Relaxed structures from a DFT study of gaseous pyridine

They can include metastable forms and fragments. An ion may have rearranged or come apart. Learned potentials proposed many of the starting structures.

The neutral form of the molecule with SMILES c1ccncc1 (5 C, 5 H and 1 N atoms, singlet), relaxed in ωB97X-D3(BJ):
11
pbc="F F F"
C 0 1.173 0.196
C -1.189 0.489 -0.011
C -1.134 -0.881 -0.236
N 0 -1.579 -0.265
C 1.134 -0.909 -0.064
C 1.189 0.459 0.169
H 0 2.243 0.375
H -2.144 1.002 0
H -2.047 -1.447 -0.4
H 2.047 -1.498 -0.089
H 2.143 0.948 0.325

The cation of the molecule with SMILES c1ccncc1 (5 C, 5 H and 1 N atoms, charge +1, doublet), relaxed in ωB97X-D3(BJ):
11
pbc="F F F"
C 0.005 1.15 0.189
C -1.205 0.498 -0.018
C -1.198 -0.879 -0.243
N -0.007 -1.416 -0.233
C 1.19 -0.921 -0.053
C 1.21 0.455 0.174
H 0.01 2.22 0.365
H -2.156 1.017 -0.01
H -2.074 -1.496 -0.418
H 2.06 -1.57 -0.086
H 2.165 0.941 0.332

The neutral form of the molecule with SMILES [c]1ccncc1 (5 C, 4 H and 1 N atoms, doublet), relaxed in ωB97X-D3(BJ):
10
pbc="F F F"
C 0.265 1.327 -0.086
C 1.295 0.49 0.25
C 0.955 -0.864 0.322
N -0.267 -1.334 0.086
C -1.221 -0.465 -0.236
C -1.014 0.914 -0.342
H 2.305 0.826 0.451
H 1.714 -1.598 0.583
H -2.209 -0.878 -0.423
H -1.824 1.583 -0.607

The cation of the molecule with SMILES [c]1ccncc1 (5 C, 4 H and 1 N atoms, charge +1, singlet), relaxed in ωB97X-D3(BJ):
10
pbc="F F F"
C 0.175 1.141 0.109
C 1.122 0.519 0.774
C 0.814 -0.882 0.576
N -0.202 -1.319 -0.126
C -1.023 -0.478 -0.705
C -0.895 0.962 -0.633
H 1.97 0.851 1.358
H 1.493 -1.583 1.055
H -1.866 -0.845 -1.286
H -1.588 1.633 -1.122

The anion of the molecule with SMILES [c]1ccncc1 (5 C, 4 H and 1 N atoms, charge -1, singlet), relaxed in ωB97X-D3(BJ):
10
pbc="F F F"
C 0.4 1.423 -0.361
C 1.136 0.563 0.489
C 0.742 -0.734 0.8
N -0.37 -1.314 0.334
C -1.1 -0.539 -0.477
C -0.762 0.764 -0.826
H 2.07 0.908 0.942
H 1.351 -1.352 1.466
H -2.014 -0.997 -0.868
H -1.453 1.279 -1.5
